Relaxed structures: NiAl with Fe on 2 of 10 Ni sites and Zn on 2 of 10 Al sites

The cell and atoms relaxed within their starting symmetry. The learned potential PET-MAD chose the sites of any additives.

The crystal (Al8Fe2Ni8Zn2), relaxed in r2SCAN:
20
Lattice="6.4526 0.0408 0.0229 -2.5436 5.8344 -0.0058 -1.2718 -0.5618 6.2209" pbc="T T T"
Fe 3.887 5.861 0.018
Al 3.249 3.504 0.318
Fe 2.619 1.147 0.639
Al -0.627 4.618 0.936
Ni 5.174 2.275 1.264
Al 4.52 -0.111 1.575
Ni 1.303 3.354 1.862
Al 0.664 0.981 2.157
Ni 3.9 4.497 2.514
Al 3.247 2.122 2.806
Ni 2.586 -0.236 3.12
Zn -0.602 3.207 3.425
Ni -1.274 0.836 3.729
Zn 1.971 4.326 4.056
Ni 1.339 1.934 4.356
Al 0.652 -0.411 4.695
Ni -2.519 3.032 4.97
Al 3.254 0.71 5.309
Ni 0.033 4.169 5.622
Al -0.599 1.787 5.917
